Relaxed structures from a DFT study of the reaction O-AlMe2* + H2O → O-AlMe(OH)* + CH4 (co-reactant's ligand exchange; following O-H* + AlMe3 → O-AlMe2* + CH4; the grafted Al is bonded to one O and one OH of the surface) on hydroxylated α-Al2O3(0001), with 15.3 bridging OH per nm²

They can include metastable forms and reference structures, such as a clean host or a free molecule. Learned potentials proposed many of the starting structures, and made any amorphous part.

A slab (Al50C2H28O85), relaxed in r2SCAN+rVV10 with the first 35 atoms held:
165
Lattice="12.5758 0 0 -6.2879 10.891 0 0 0 22.5" pbc="T T F"
Al 0.001 0 6
Al 8.085 1.556 6
Al 3.594 3.112 6
Al -0.897 4.668 6
Al 7.187 6.224 6
Al 2.696 7.78 6
Al -1.796 9.335 6
O 11.002 0.59 6.137
O 1.299 1.069 6.137
O 3.871 1.453 6.137
O 6.511 2.146 6.137
O 9.383 2.625 6.137
O -0.621 3.009 6.137
O 2.019 3.702 6.137
O 4.892 4.181 6.137
O 7.464 4.565 6.137
O -2.472 5.258 6.137
O 0.401 5.737 6.137
O 2.972 6.121 6.137
O 5.612 6.814 6.137
O -4.091 7.293 6.137
O -1.519 7.677 6.137
O 1.121 8.369 6.137
O 3.994 8.848 6.137
O 6.565 9.233 6.137
O -3.37 9.925 6.137
O -0.498 10.404 6.137
O 2.074 10.788 6.137
Al 5.39 1.038 7.002
Al 0.899 2.594 7.002
Al 8.984 4.149 7.002
Al 4.492 5.705 7.002
Al 0.001 7.261 7.002
Al -4.49 8.817 7.002
Al 3.594 10.373 7.002
Al 2.695 0.519 7.283
Al 10.779 2.073 7.281
Al 6.29 3.63 7.281
Al 1.798 5.188 7.28
Al -2.695 6.743 7.278
Al 5.39 8.299 7.281
Al 0.899 9.855 7.28
O 4.274 0.069 8.282
O 6.788 0.557 8.277
O 9.597 0.93 8.28
O -0.213 1.622 8.279
O 2.298 2.122 8.29
O 5.108 2.491 8.285
O 7.869 3.175 8.281
O 10.379 3.668 8.272
O 0.62 4.047 8.285
O 3.38 4.728 8.285
O 5.89 5.221 8.281
O 8.698 5.598 8.277
O -1.119 6.289 8.271
O 1.4 6.784 8.277
O 4.208 7.152 8.278
O 6.972 7.845 8.277
O -3.092 8.34 8.275
O -0.285 8.712 8.28
O 2.476 9.399 8.278
O 4.993 9.893 8.276
O -4.774 10.271 8.278
Al -0.908 4.666 9.138
Al 7.191 6.223 9.148
Al 0.001 0 9.151
Al 8.086 1.549 9.156
Al 3.601 3.111 9.158
Al 2.698 7.782 9.155
Al -1.8 9.336 9.155
Al 5.391 1.032 9.615
Al 0.898 2.598 9.618
Al 8.976 4.141 9.612
Al 4.498 5.704 9.608
Al -0.011 7.277 9.601
Al -4.49 8.816 9.611
Al 3.59 10.367 9.614
O -0.633 3.23 10.445
O 0.188 5.643 10.438
O 8.358 0.107 10.47
O 11.19 0.474 10.464
O 1.119 0.971 10.471
O 3.866 1.68 10.467
O 6.7 2.03 10.46
O 9.196 2.511 10.468
O 2.22 3.615 10.507
O 4.699 4.084 10.503
O 7.461 4.783 10.466
O -2.296 5.14 10.462
O 2.969 6.317 10.452
O 5.809 6.699 10.451
O 8.304 7.184 10.462
O -1.527 7.897 10.458
O 1.307 8.238 10.481
O 3.803 8.733 10.453
O 6.569 9.46 10.457
O -3.185 9.81 10.467
O -0.683 10.29 10.463
Al 1.733 5.231 11.32
Al 2.7 0.508 11.392
Al 10.78 2.066 11.39
Al 6.307 3.615 11.383
Al -2.691 6.737 11.39
Al 5.397 8.304 11.371
Al 0.898 9.837 11.401
Al 12.558 0.022 11.726
Al 8.065 1.556 11.735
Al 3.58 3.11 11.741
Al -0.931 4.674 11.707
Al 7.168 6.248 11.717
Al 2.675 7.739 11.741
Al -1.805 9.343 11.728
O 0.641 4.193 12.492
O 4.267 7.324 12.496
O 6.931 0.431 12.588
H 4.836 0.584 12.633
O 9.612 1.09 12.562
O -0.419 1.544 12.622
O 2.456 2.001 12.63
H 0.33 2.163 12.641
O 5.137 2.631 12.553
O 7.664 3.09 12.627
O -2.044 3.551 12.605
O 6.031 5.111 12.612
O 8.702 5.762 12.567
O -1.311 6.194 12.616
O 6.774 7.769 12.616
O -2.937 8.214 12.61
H 7.532 8.377 12.646
O -0.267 8.865 12.572
O 2.313 9.292 12.627
O 5.137 9.785 12.596
H 3.079 9.897 12.617
O -4.764 10.436 12.566
O -2.215 10.871 12.619
H 8.424 3.697 12.654
H 4.229 5.087 12.709
O 1.698 6.553 12.682
H -0.565 6.816 12.661
O 3.363 4.624 12.847
H 0.699 4.385 13.437
H 6.416 4.833 13.448
H 4.432 7.421 13.434
H -2.553 7.945 13.449
H 5.488 9.48 13.436
H 7.109 0.222 13.511
H 9.779 1.285 13.483
H 2.838 1.702 13.459
H 5.335 2.807 13.472
H -1.679 3.277 13.45
H 8.87 6.018 13.474
H -0.112 9.084 13.5
H -4.597 10.663 13.48
Al 2.454 5.731 14.063
H 1.719 9.364 14.198
O 1.093 9.653 14.91
H 4.527 7.254 15.145
H 1.223 3.625 15.182
H 0.158 5.029 15.215
C 1.21 4.718 15.265
C 3.655 6.632 15.373
H 1.356 9.206 15.718
H 4.04 5.83 16.017
H 3.024 7.236 16.038
H 1.528 4.937 16.29

A slab (Al50C2H28O85), relaxed in r2SCAN+rVV10 with the first 35 atoms held:
165
Lattice="12.5758 0 0 -6.2879 10.891 0 0 0 22.5" pbc="T T F"
Al 0.001 0 6
Al 8.085 1.556 6
Al 3.594 3.112 6
Al -0.897 4.668 6
Al 7.187 6.224 6
Al 2.696 7.78 6
Al -1.796 9.335 6
O 11.002 0.59 6.137
O 1.299 1.069 6.137
O 3.871 1.453 6.137
O 6.511 2.146 6.137
O 9.383 2.625 6.137
O -0.621 3.009 6.137
O 2.019 3.702 6.137
O 4.892 4.181 6.137
O 7.464 4.565 6.137
O -2.472 5.258 6.137
O 0.401 5.737 6.137
O 2.972 6.121 6.137
O 5.612 6.814 6.137
O -4.091 7.293 6.137
O -1.519 7.677 6.137
O 1.121 8.369 6.137
O 3.994 8.848 6.137
O 6.565 9.233 6.137
O -3.37 9.925 6.137
O -0.498 10.404 6.137
O 2.074 10.788 6.137
Al 5.39 1.038 7.002
Al 0.899 2.594 7.002
Al 8.984 4.149 7.002
Al 4.492 5.705 7.002
Al 0.001 7.261 7.002
Al -4.49 8.817 7.002
Al 3.594 10.373 7.002
Al 2.695 0.519 7.283
Al 10.779 2.073 7.28
Al 6.29 3.63 7.282
Al 1.798 5.189 7.281
Al -2.696 6.743 7.278
Al 5.39 8.298 7.282
Al 0.9 9.854 7.28
O 4.275 0.067 8.284
O 6.788 0.557 8.277
O 9.598 0.931 8.278
O -0.213 1.622 8.278
O 2.298 2.122 8.289
O 5.108 2.49 8.284
O 7.868 3.175 8.281
O 10.378 3.669 8.271
O 0.62 4.047 8.284
O 3.378 4.729 8.284
O 5.889 5.222 8.28
O 8.697 5.599 8.277
O -1.119 6.29 8.273
O 1.4 6.784 8.279
O 4.207 7.153 8.279
O 6.972 7.845 8.279
O -3.092 8.339 8.277
O -0.285 8.713 8.28
O 2.476 9.399 8.278
O 4.994 9.894 8.275
O -4.772 10.271 8.279
Al 0.002 0 9.15
Al -0.908 4.665 9.137
Al 8.087 1.55 9.152
Al 3.602 3.112 9.156
Al 7.188 6.222 9.152
Al 2.699 7.782 9.161
Al -1.799 9.335 9.154
Al 5.391 1.032 9.615
Al 0.899 2.598 9.616
Al 8.972 4.144 9.613
Al 4.496 5.704 9.61
Al -0.011 7.274 9.601
Al -4.491 8.814 9.612
Al 3.592 10.368 9.612
O -0.633 3.23 10.443
O 0.191 5.642 10.44
O 8.362 0.113 10.463
O 11.19 0.475 10.463
O 1.119 0.971 10.471
O 3.865 1.675 10.466
O 6.697 2.027 10.465
O 9.197 2.514 10.462
O 2.219 3.612 10.504
O 4.696 4.079 10.493
O 7.456 4.783 10.465
O -2.296 5.141 10.463
O 2.973 6.322 10.462
O 5.804 6.701 10.454
O 8.301 7.184 10.466
O -1.525 7.898 10.461
O 1.305 8.237 10.478
O 3.801 8.738 10.454
O 6.569 9.46 10.458
O -3.185 9.81 10.47
O -0.68 10.292 10.469
Al 1.741 5.228 11.322
Al 2.698 0.508 11.394
Al 10.78 2.067 11.383
Al 6.298 3.614 11.398
Al -2.694 6.736 11.392
Al 5.392 8.304 11.367
Al 0.912 9.839 11.391
Al 12.557 0.021 11.724
Al 8.066 1.567 11.725
Al 3.587 3.101 11.735
Al -0.93 4.674 11.703
Al 7.16 6.24 11.724
Al -1.808 9.347 11.726
Al 2.661 7.755 11.759
O 0.64 4.188 12.492
O 4.257 7.339 12.517
O 6.945 0.428 12.608
O 9.61 1.094 12.562
O -0.42 1.545 12.621
O 2.458 2 12.633
H 0.33 2.163 12.636
O 5.131 2.636 12.567
O 7.668 3.091 12.62
O -2.04 3.55 12.606
O 6.016 5.11 12.595
O 8.701 5.761 12.565
O -1.31 6.192 12.619
O 6.769 7.767 12.62
O -2.935 8.216 12.611
H 7.528 8.372 12.646
O -0.265 8.854 12.565
O 2.274 9.298 12.634
O 5.142 9.785 12.601
O -4.765 10.436 12.568
O -2.213 10.87 12.627
H 4.825 0.599 12.654
H 8.416 3.711 12.651
H 4.219 5.098 12.674
O 1.691 6.55 12.69
H -0.558 6.808 12.656
H 3.041 9.895 12.654
O 3.354 4.629 12.82
H 7.331 0.151 13.442
H -1.658 3.271 13.442
H 0.688 4.383 13.436
H 4.437 7.557 13.43
H -2.553 7.932 13.445
H 5.521 9.485 13.431
H 9.786 1.334 13.471
H 2.859 1.706 13.454
H 5.289 2.891 13.482
H 6.289 4.82 13.473
H 8.848 5.988 13.483
H -0.085 9.093 13.474
H -4.604 10.684 13.478
Al 2.457 5.714 14.053
H 4.798 6.69 15.052
H 1.282 3.622 15.219
O 5.499 3.965 15.16
H 0.147 4.97 15.177
C 1.212 4.716 15.269
H 4.855 4.666 15.328
C 3.729 6.644 15.294
H 3.398 7.69 15.366
H 5.86 3.729 16.018
H 1.483 4.985 16.295
H 3.652 6.262 16.319

A slab (Al50C2H28O85), relaxed in r2SCAN+rVV10 with the first 35 atoms held:
165
Lattice="12.5758 0 0 -6.2879 10.891 0 0 0 22.5" pbc="T T F"
Al 0.001 0 6
Al 8.085 1.556 6
Al 3.594 3.112 6
Al -0.897 4.668 6
Al 7.187 6.224 6
Al 2.696 7.78 6
Al -1.796 9.335 6
O 11.002 0.59 6.137
O 1.299 1.069 6.137
O 3.871 1.453 6.137
O 6.511 2.146 6.137
O 9.383 2.625 6.137
O -0.621 3.009 6.137
O 2.019 3.702 6.137
O 4.892 4.181 6.137
O 7.464 4.565 6.137
O -2.472 5.258 6.137
O 0.401 5.737 6.137
O 2.972 6.121 6.137
O 5.612 6.814 6.137
O -4.091 7.293 6.137
O -1.519 7.677 6.137
O 1.121 8.369 6.137
O 3.994 8.848 6.137
O 6.565 9.233 6.137
O -3.37 9.925 6.137
O -0.498 10.404 6.137
O 2.074 10.788 6.137
Al 5.39 1.038 7.002
Al 0.899 2.594 7.002
Al 8.984 4.149 7.002
Al 4.492 5.705 7.002
Al 0.001 7.261 7.002
Al -4.49 8.817 7.002
Al 3.594 10.373 7.002
Al 2.695 0.519 7.283
Al 10.779 2.073 7.281
Al 6.29 3.63 7.281
Al 1.798 5.188 7.281
Al -2.695 6.743 7.278
Al 5.391 8.299 7.281
Al 0.899 9.855 7.28
O 4.275 0.069 8.282
O 6.788 0.558 8.277
O 9.597 0.93 8.28
O -0.213 1.621 8.278
O 2.298 2.123 8.29
O 5.108 2.492 8.285
O 7.869 3.174 8.281
O 10.379 3.669 8.272
O 0.62 4.047 8.284
O 3.38 4.728 8.285
O 5.89 5.221 8.28
O 8.698 5.598 8.277
O -1.119 6.289 8.271
O 1.4 6.784 8.278
O 4.208 7.152 8.278
O 6.972 7.845 8.277
O -3.092 8.34 8.275
O -0.284 8.712 8.28
O 2.476 9.399 8.279
O 4.993 9.893 8.275
O -4.773 10.271 8.278
Al -0.907 4.666 9.138
Al 7.191 6.223 9.148
Al 0.001 0 9.15
Al 8.086 1.55 9.156
Al 3.602 3.111 9.158
Al 2.698 7.783 9.156
Al -1.799 9.336 9.155
Al 5.391 1.031 9.615
Al 0.898 2.598 9.618
Al 8.977 4.141 9.612
Al 4.498 5.704 9.608
Al -0.01 7.277 9.602
Al -4.489 8.817 9.61
Al 3.59 10.367 9.613
O -0.634 3.229 10.444
O 0.188 5.642 10.436
O 8.358 0.107 10.471
O 11.19 0.474 10.464
O 1.119 0.972 10.471
O 3.867 1.681 10.467
O 6.7 2.03 10.46
O 9.196 2.511 10.467
O 2.22 3.615 10.506
O 4.699 4.085 10.503
O 7.462 4.783 10.466
O -2.296 5.14 10.462
O 2.971 6.318 10.455
O 5.81 6.699 10.45
O 8.304 7.185 10.462
O -1.526 7.897 10.457
O 1.308 8.238 10.481
O 3.803 8.733 10.453
O 6.569 9.461 10.456
O -3.185 9.811 10.467
O -0.683 10.29 10.462
Al 1.732 5.231 11.321
Al 2.701 0.509 11.392
Al 10.78 2.066 11.388
Al 6.307 3.615 11.383
Al -2.69 6.738 11.389
Al 5.398 8.304 11.367
Al 0.898 9.836 11.402
Al 12.558 0.022 11.726
Al 8.066 1.556 11.734
Al 3.58 3.113 11.743
Al -0.933 4.674 11.706
Al 7.169 6.248 11.717
Al 2.676 7.737 11.745
Al -1.806 9.345 11.728
O 0.639 4.19 12.487
O 4.272 7.323 12.5
O 6.931 0.43 12.589
H 4.836 0.584 12.633
O 9.612 1.089 12.562
O -0.42 1.544 12.622
O 2.457 2.003 12.632
H 0.33 2.163 12.639
O 5.137 2.633 12.554
O 7.665 3.089 12.627
O -2.044 3.55 12.605
O 6.036 5.11 12.613
O 8.704 5.763 12.567
O -1.311 6.194 12.615
O 6.775 7.77 12.614
O -2.936 8.215 12.61
H 7.533 8.377 12.645
O -0.268 8.865 12.571
O 2.313 9.291 12.628
O 5.139 9.783 12.597
H 3.077 9.899 12.619
O -4.763 10.437 12.566
O -2.215 10.872 12.62
H 8.425 3.695 12.654
H 4.215 5.101 12.711
O 1.69 6.551 12.678
H -0.563 6.814 12.659
O 3.356 4.628 12.85
H -1.676 3.275 13.448
H 0.701 4.367 13.435
H 6.428 4.825 13.442
H 4.463 7.472 13.425
H -2.552 7.945 13.448
H 5.495 9.483 13.436
H 7.108 0.222 13.511
H 9.777 1.291 13.482
H 2.843 1.7 13.458
H 5.335 2.809 13.473
H 8.87 6.02 13.473
H -0.114 9.083 13.5
H -4.599 10.667 13.48
Al 2.434 5.733 14.071
H 1.71 9.355 14.197
O 1.086 9.638 14.914
H 1.195 3.59 15.125
H 4.712 6.525 15.145
H 0.164 5.015 15.247
H 3.558 7.851 15.167
C 1.21 4.679 15.259
C 3.647 6.761 15.272
H 1.341 9.171 15.712
H 1.557 4.843 16.283
H 3.421 6.543 16.32

A slab (Al50CH24O85), relaxed in r2SCAN+rVV10 with the first 35 atoms held:
160
Lattice="12.5758 0 0 -6.2879 10.891 0 0 0 22.5" pbc="T T F"
Al 0.001 0 6
Al 8.085 1.556 6
Al 3.594 3.112 6
Al -0.897 4.668 6
Al 7.187 6.224 6
Al 2.696 7.78 6
Al -1.796 9.335 6
O 11.002 0.59 6.137
O 1.299 1.069 6.137
O 3.871 1.453 6.137
O 6.511 2.146 6.137
O 9.383 2.625 6.137
O -0.621 3.009 6.137
O 2.019 3.702 6.137
O 4.892 4.181 6.137
O 7.464 4.565 6.137
O -2.472 5.258 6.137
O 0.401 5.737 6.137
O 2.972 6.121 6.137
O 5.612 6.814 6.137
O -4.091 7.293 6.137
O -1.519 7.677 6.137
O 1.121 8.369 6.137
O 3.994 8.848 6.137
O 6.565 9.233 6.137
O -3.37 9.925 6.137
O -0.498 10.404 6.137
O 2.074 10.788 6.137
Al 5.39 1.038 7.002
Al 0.899 2.594 7.002
Al 8.984 4.149 7.002
Al 4.492 5.705 7.002
Al 0.001 7.261 7.002
Al -4.49 8.817 7.002
Al 3.594 10.373 7.002
Al 2.695 0.519 7.283
Al 10.78 2.073 7.28
Al 6.29 3.63 7.281
Al 1.797 5.188 7.281
Al -2.695 6.743 7.278
Al 5.39 8.299 7.282
Al 0.9 9.854 7.28
O 4.275 0.068 8.284
O 6.788 0.557 8.277
O 9.598 0.931 8.278
O -0.213 1.621 8.277
O 2.298 2.122 8.288
O 5.108 2.491 8.286
O 7.868 3.175 8.281
O 10.377 3.67 8.271
O 0.62 4.047 8.284
O 3.381 4.729 8.284
O 5.89 5.222 8.281
O 8.697 5.599 8.277
O -1.12 6.29 8.272
O 1.4 6.783 8.278
O 4.208 7.153 8.28
O 6.971 7.845 8.279
O -3.093 8.34 8.277
O -0.285 8.713 8.28
O 2.477 9.399 8.279
O 4.993 9.893 8.276
O -4.773 10.27 8.279
Al -0.908 4.665 9.141
Al 7.189 6.223 9.149
Al 0.002 0.001 9.151
Al 8.088 1.549 9.151
Al 3.6 3.111 9.157
Al 2.698 7.78 9.161
Al -1.8 9.335 9.154
Al 5.389 1.032 9.614
Al 0.899 2.599 9.618
Al 8.977 4.144 9.611
Al 4.495 5.705 9.61
Al -0.012 7.275 9.599
Al -4.491 8.818 9.612
Al 3.593 10.365 9.613
O -0.637 3.228 10.438
O 0.185 5.642 10.436
O 8.362 0.112 10.463
O 11.189 0.475 10.462
O 1.119 0.97 10.47
O 3.866 1.679 10.467
O 6.7 2.025 10.464
O 9.195 2.513 10.464
O 2.224 3.617 10.499
O 4.703 4.082 10.5
O 7.461 4.785 10.466
O -2.296 5.14 10.464
O 2.972 6.32 10.462
O 5.804 6.7 10.459
O 8.302 7.185 10.462
O -1.525 7.9 10.458
O 1.305 8.237 10.474
O 3.802 8.735 10.458
O 6.568 9.46 10.459
O -3.185 9.813 10.469
O -0.679 10.294 10.469
Al 1.724 5.226 11.323
Al 2.7 0.512 11.4
Al 10.781 2.067 11.383
Al 6.308 3.615 11.38
Al -2.689 6.735 11.387
Al 5.391 8.305 11.375
Al 0.911 9.836 11.389
Al 12.557 0.024 11.725
Al 8.068 1.561 11.725
Al 3.583 3.112 11.738
Al -0.926 4.67 11.716
Al 7.167 6.25 11.717
Al -1.81 9.347 11.726
Al 2.663 7.752 11.757
O 5.141 2.626 12.548
O 0.637 4.191 12.49
O 4.258 7.335 12.533
O 6.947 0.427 12.614
O 9.61 1.092 12.562
O -0.421 1.548 12.617
O 2.449 2.01 12.614
H 0.322 2.175 12.632
O 7.667 3.092 12.625
O -2.046 3.548 12.607
O 6.033 5.109 12.611
O 8.702 5.763 12.567
O -1.316 6.195 12.616
O 6.772 7.77 12.618
O -2.937 8.216 12.609
H 7.528 8.379 12.646
O -0.266 8.855 12.563
O 2.273 9.296 12.63
O 5.141 9.786 12.602
O -4.765 10.439 12.57
O -2.215 10.868 12.628
H 4.825 0.592 12.651
H 8.427 3.699 12.65
H 4.257 5.086 12.694
O 1.688 6.546 12.674
H -0.558 6.801 12.661
H 3.041 9.892 12.652
O 3.386 4.631 12.837
H 7.346 0.137 13.437
H -1.661 3.274 13.443
H 6.42 4.826 13.444
H 4.432 7.562 13.447
H -2.55 7.934 13.442
H 5.509 9.495 13.44
H 9.792 1.327 13.472
H 2.76 1.768 13.488
H 5.336 2.798 13.469
H 0.719 4.287 13.464
H 8.87 6.019 13.473
H -0.082 9.085 13.473
H -4.599 10.673 13.483
Al 2.49 5.74 14.028
O 1.436 4.628 14.892
H 4.648 6.572 15.248
H 3.42 7.838 15.249
C 3.57 6.754 15.333
H 1.075 4.871 15.743
H 3.303 6.488 16.361

A slab (Al50CH24O85), relaxed in r2SCAN+rVV10 with the first 35 atoms held:
160
Lattice="12.5758 0 0 -6.2879 10.891 0 0 0 22.5" pbc="T T F"
Al 0.001 0 6
Al 8.085 1.556 6
Al 3.594 3.112 6
Al -0.897 4.668 6
Al 7.187 6.224 6
Al 2.696 7.78 6
Al -1.796 9.335 6
O 11.002 0.59 6.137
O 1.299 1.069 6.137
O 3.871 1.453 6.137
O 6.511 2.146 6.137
O 9.383 2.625 6.137
O -0.621 3.009 6.137
O 2.019 3.702 6.137
O 4.892 4.181 6.137
O 7.464 4.565 6.137
O -2.472 5.258 6.137
O 0.401 5.737 6.137
O 2.972 6.121 6.137
O 5.612 6.814 6.137
O -4.091 7.293 6.137
O -1.519 7.677 6.137
O 1.121 8.369 6.137
O 3.994 8.848 6.137
O 6.565 9.233 6.137
O -3.37 9.925 6.137
O -0.498 10.404 6.137
O 2.074 10.788 6.137
Al 5.39 1.038 7.002
Al 0.899 2.594 7.002
Al 8.984 4.149 7.002
Al 4.492 5.705 7.002
Al 0.001 7.261 7.002
Al -4.49 8.817 7.002
Al 3.594 10.373 7.002
Al 2.696 0.518 7.283
Al 10.78 2.073 7.28
Al 6.29 3.63 7.282
Al 1.797 5.188 7.28
Al -2.695 6.743 7.279
Al 5.391 8.299 7.282
Al 0.898 9.855 7.281
O 4.275 0.069 8.284
O 6.787 0.559 8.277
O 9.599 0.932 8.277
O -0.211 1.619 8.277
O 2.298 2.122 8.287
O 5.107 2.493 8.284
O 7.868 3.176 8.281
O 10.378 3.669 8.271
O 0.619 4.046 8.283
O 3.378 4.732 8.286
O 5.888 5.223 8.282
O 8.698 5.599 8.277
O -1.119 6.289 8.271
O 1.4 6.783 8.28
O 4.205 7.152 8.281
O 6.972 7.844 8.279
O -3.09 8.338 8.278
O -0.286 8.712 8.281
O 2.476 9.4 8.278
O 4.994 9.893 8.274
O -4.771 10.268 8.278
Al -0.908 4.665 9.137
Al 7.189 6.222 9.149
Al -6.283 10.887 9.149
Al 8.087 1.55 9.155
Al 3.6 3.112 9.155
Al 2.695 7.785 9.156
Al -1.799 9.338 9.161
Al 5.39 1.035 9.617
Al 0.9 2.592 9.616
Al 8.975 4.142 9.611
Al 4.491 5.708 9.609
Al -0.009 7.275 9.6
Al -4.484 8.814 9.613
Al 3.592 10.37 9.61
O -0.637 3.218 10.438
O 0.184 5.64 10.441
O 3.807 8.735 10.45
O 8.363 0.123 10.457
O 11.194 0.468 10.461
O 1.125 0.965 10.47
O 3.865 1.683 10.466
O 6.697 2.036 10.464
O 9.197 2.515 10.467
O 2.216 3.616 10.495
O 4.694 4.088 10.499
O 7.459 4.786 10.466
O -2.296 5.134 10.463
O 2.966 6.327 10.473
O 5.802 6.701 10.458
O 8.307 7.183 10.467
O -1.519 7.886 10.466
O 1.302 8.248 10.476
O 6.572 9.455 10.458
O -3.177 9.801 10.471
O -0.682 10.294 10.465
Al 1.727 5.227 11.327
Al 2.713 0.502 11.396
Al 10.78 2.049 11.385
Al 6.299 3.622 11.385
Al -2.682 6.729 11.392
Al 5.395 8.302 11.372
Al 0.911 9.87 11.398
Al -0.007 0.016 11.723
Al 8.071 1.576 11.736
Al 3.569 3.116 11.733
Al -0.936 4.632 11.703
Al 7.172 6.25 11.717
Al 2.671 7.781 11.738
Al -1.781 9.329 11.742
O 0.637 4.203 12.491
O 4.245 7.332 12.535
O 6.925 0.467 12.584
H 4.847 0.567 12.65
O 9.611 1.082 12.558
O -0.414 1.536 12.618
O 2.449 2.008 12.619
H 0.336 2.154 12.636
O 5.12 2.661 12.558
O 7.662 3.106 12.627
O 10.525 3.521 12.604
H 4.185 5.147 12.638
O 6.022 5.123 12.604
O 8.706 5.76 12.57
O -1.322 6.14 12.638
O 6.772 7.768 12.619
O -2.906 8.197 12.621
H 7.522 8.385 12.647
O -0.238 8.984 12.629
O 2.291 9.32 12.607
O 5.148 9.78 12.598
H 3.049 9.926 12.64
O -4.755 10.429 12.568
O -2.211 10.865 12.613
H 8.414 3.722 12.654
H -0.475 6.6 12.688
O 1.624 6.618 12.683
O 3.318 4.687 12.784
H 0.187 8.175 12.926
H 7.166 0.101 13.438
H -1.674 3.257 13.446
H 6.386 4.843 13.447
H 4.418 7.583 13.443
H 5.513 9.494 13.439
H 9.79 1.292 13.474
H 2.785 1.75 13.479
H 5.331 2.794 13.48
H 0.708 4.279 13.468
H 8.868 6.025 13.475
H -2.519 7.945 13.462
H -4.583 10.658 13.48
Al 2.453 5.79 14.025
O 1.403 4.677 14.887
H 4.627 6.58 15.24
H 3.419 7.867 15.241
C 3.552 6.782 15.326
H 1.09 4.879 15.766
H 3.281 6.521 16.354

A slab (Al50CH24O85), relaxed in r2SCAN+rVV10 with the first 35 atoms held:
160
Lattice="12.5758 0 0 -6.2879 10.891 0 0 0 22.5" pbc="T T F"
Al 0.001 0 6
Al 8.085 1.556 6
Al 3.594 3.112 6
Al -0.897 4.668 6
Al 7.187 6.224 6
Al 2.696 7.78 6
Al -1.796 9.335 6
O 11.002 0.59 6.137
O 1.299 1.069 6.137
O 3.871 1.453 6.137
O 6.511 2.146 6.137
O 9.383 2.625 6.137
O -0.621 3.009 6.137
O 2.019 3.702 6.137
O 4.892 4.181 6.137
O 7.464 4.565 6.137
O -2.472 5.258 6.137
O 0.401 5.737 6.137
O 2.972 6.121 6.137
O 5.612 6.814 6.137
O -4.091 7.293 6.137
O -1.519 7.677 6.137
O 1.121 8.369 6.137
O 3.994 8.848 6.137
O 6.565 9.233 6.137
O -3.37 9.925 6.137
O -0.498 10.404 6.137
O 2.074 10.788 6.137
Al 5.39 1.038 7.002
Al 0.899 2.594 7.002
Al 8.984 4.149 7.002
Al 4.492 5.705 7.002
Al 0.001 7.261 7.002
Al -4.49 8.817 7.002
Al 3.594 10.373 7.002
Al 2.694 0.517 7.282
Al 10.779 2.073 7.282
Al 6.292 3.63 7.281
Al 1.797 5.191 7.278
Al -2.695 6.744 7.279
Al 5.39 8.298 7.282
Al 0.901 9.854 7.281
O 4.272 0.071 8.286
O 6.786 0.56 8.28
O 9.6 0.933 8.279
O -0.214 1.62 8.284
O 2.296 2.117 8.287
O 5.106 2.49 8.285
O 7.871 3.174 8.283
O 10.385 3.667 8.279
O 0.616 4.043 8.284
O 3.38 4.727 8.276
O 5.893 5.22 8.279
O 8.702 5.596 8.279
O -1.121 6.292 8.272
O 1.398 6.787 8.273
O 4.212 7.154 8.272
O 6.974 7.843 8.278
O -3.093 8.341 8.276
O -0.288 8.717 8.278
O 2.477 9.402 8.277
O 4.993 9.894 8.277
O -4.776 10.27 8.282
Al 3.598 3.115 9.142
Al -0.906 4.672 9.147
Al 8.09 1.55 9.155
Al 7.194 6.22 9.152
Al 2.701 7.785 9.163
Al -1.802 9.336 9.155
Al 6.285 10.885 9.155
Al 5.39 1.036 9.615
Al 0.894 2.588 9.606
Al 8.984 4.143 9.618
Al 4.506 5.712 9.602
Al -0.01 7.284 9.599
Al -4.498 8.808 9.614
Al 3.59 10.363 9.619
O 0.19 5.64 10.426
O 2.977 6.33 10.421
O 8.359 0.122 10.462
O 11.187 0.473 10.472
O 1.107 0.966 10.479
O 3.856 1.682 10.474
O 6.694 2.034 10.47
O 9.204 2.518 10.476
O -0.607 3.219 10.481
O 2.211 3.611 10.483
O 4.699 4.081 10.487
O 7.465 4.781 10.468
O -2.279 5.13 10.472
O 5.814 6.695 10.451
O 8.313 7.179 10.464
O -1.525 7.904 10.459
O 1.303 8.251 10.463
O 3.799 8.733 10.459
O 6.558 9.446 10.463
O -3.19 9.81 10.467
O -0.689 10.301 10.472
Al 1.764 5.266 11.267
Al 2.684 0.504 11.375
Al 10.789 2.064 11.406
Al 6.302 3.624 11.395
Al -2.676 6.73 11.39
Al 5.373 8.27 11.408
Al 0.907 9.846 11.389
Al 8.067 1.572 11.73
Al 3.588 3.125 11.707
Al -0.884 4.672 11.729
Al 7.175 6.241 11.719
Al -1.817 9.358 11.731
Al 6.246 10.855 11.727
Al 2.657 7.77 11.774
O 4.232 7.324 12.513
O 4.045 0.006 12.621
O 6.933 0.445 12.608
H 4.808 0.61 12.649
O 9.607 1.106 12.572
O 2.384 2.061 12.619
O 5.107 2.642 12.569
O 7.657 3.096 12.631
H 1.07 3.4 12.615
O -1.981 3.543 12.631
O 0.729 4.302 12.568
O 6.018 5.115 12.591
O 8.717 5.753 12.567
O -1.286 6.199 12.608
O 1.62 6.582 12.613
H -0.525 6.805 12.644
O 6.78 7.755 12.621
O -2.931 8.214 12.617
H 7.537 8.362 12.638
O -0.275 8.878 12.562
O 2.257 9.318 12.625
O 5.115 9.751 12.597
O -4.763 10.445 12.556
O -0.448 1.458 12.676
H 8.396 3.726 12.665
H 4.087 5.169 12.706
H 3.035 9.9 12.659
H 0.397 1.903 12.791
O 3.26 4.633 12.751
H 7.313 0.151 13.439
H -2.535 7.93 13.445
H 9.782 1.322 13.487
H 2.739 1.777 13.467
H 5.295 2.86 13.481
H -1.618 3.299 13.486
H 6.323 4.898 13.475
H 8.874 6.004 13.477
H 4.278 7.227 13.482
H -0.063 9.058 13.477
H 5.389 9.433 13.46
H -4.564 10.559 13.484
Al 2.14 5.575 13.979
O 3.468 6.414 14.809
H -0.019 4.982 15.217
H 1.092 3.635 15.317
C 1.035 4.729 15.374
H 3.423 6.489 15.761
H 1.293 5.005 16.401
